Relaxed structures from a DFT study of gaseous ClNO2; name: nitryl chloride

They can include metastable forms and fragments. An ion may have rearranged or come apart. Learned potentials proposed many of the starting structures.

The neutral form of NO2Cl (1 Cl, 1 N and 2 O atoms, singlet), relaxed in ωB97X-D3(BJ):
4
pbc="F F F"
N -0.141 -0.013 -0.157
O -0.418 -1.122 -0.472
O -0.515 1.035 -0.565
Cl 1.074 0.1 1.195

The cation of NO2Cl (1 Cl, 1 N and 2 O atoms, charge +1, doublet), relaxed in ωB97X-D3(BJ):
4
pbc="F F F"
N 0.62 0.042 0.449
O 0.923 0.992 -0.04
O 0.338 -0.908 0.953
Cl -1.881 -0.126 -1.362

The anion of NO2Cl (1 Cl, 1 N and 2 O atoms, charge -1, doublet), relaxed in ωB97X-D3(BJ):
4
pbc="F F F"
N -0.214 -0.025 -0.352
O -0.727 -1.101 -0.484
O -0.638 1.045 -0.69
Cl 1.58 0.08 1.526
